Relaxed crystal structures

Pb2TeSe (R-3m), relaxed in HSE06+D3:
{"group": "R-3m", "cell": {"a": 4.406, "c": 21.558}, "sites": [["Pb", "6c", 0, 0, 0.2448], ["Te", "3a", 0, 0, 0], ["Se", "3b", 0, 0, 0.5]]}

TlSbTe2 (R-3m), relaxed in HSE06+D3:
{"group": "R-3m", "cell": {"a": 4.362, "c": 22.968}, "sites": [["Tl", "3a", 0, 0, 0], ["Sb", "3b", 0, 0, 0.5], ["Te", "6c", 0, 0, 0.2404]]}

LiSbTe2 (R-3m), relaxed in HSE06+D3:
{"group": "R-3m", "cell": {"a": 4.192, "c": 20.386}, "sites": [["Li", "3a", 0, 0, 0], ["Sb", "3b", 0, 0, 0.5], ["Te", "6c", 0, 0, 0.2553]]}

AgSbTe2 (R-3m), relaxed in HSE06+D3:
{"group": "R-3m", "cell": {"a": 4.259, "c": 20.245}, "sites": [["Ag", "3a", 0, 0, 0], ["Sb", "3b", 0, 0, 0.5], ["Te", "6c", 0, 0, 0.2535]]}

LiAsTe2 (R-3m), relaxed in HSE06+D3:
{"group": "R-3m", "cell": {"a": 4.036, "c": 19.892}, "sites": [["Li", "3a", 0, 0, 0], ["As", "3b", 0, 0, 0.5], ["Te", "6c", 0, 0, 0.2487]]}

TlAsTe2 (R-3m), relaxed in HSE06+D3:
{"group": "R-3m", "cell": {"a": 4.17, "c": 22.736}, "sites": [["Tl", "3a", 0, 0, 0], ["As", "3b", 0, 0, 0.5], ["Te", "6c", 0, 0, 0.2349]]}

InAsTe2 (R-3m), relaxed in HSE06+D3:
{"group": "R-3m", "cell": {"a": 4.203, "c": 21.036}, "sites": [["In", "3a", 0, 0, 0], ["As", "3b", 0, 0, 0.5], ["Te", "6c", 0, 0, 0.242]]}

SnGeTe2 (R-3m), relaxed in HSE06+D3:
{"group": "R-3m", "cell": {"a": 4.271, "c": 21.037}, "sites": [["Sn", "3a", 0, 0, 0], ["Ge", "3b", 0, 0, 0.5], ["Te", "6c", 0, 0, 0.2437]]}

CdGeTe2 (R-3m), relaxed in HSE06+D3:
{"group": "R-3m", "cell": {"a": 4.206, "c": 20.171}, "sites": [["Cd", "3a", 0, 0, 0], ["Ge", "3b", 0, 0, 0.5], ["Te", "6c", 0, 0, 0.2476]]}

MgGeTe2 (R-3m), relaxed in HSE06+D3:
{"group": "R-3m", "cell": {"a": 4.157, "c": 20.152}, "sites": [["Mg", "3a", 0, 0, 0], ["Ge", "3b", 0, 0, 0.5], ["Te", "6c", 0, 0, 0.2509]]}
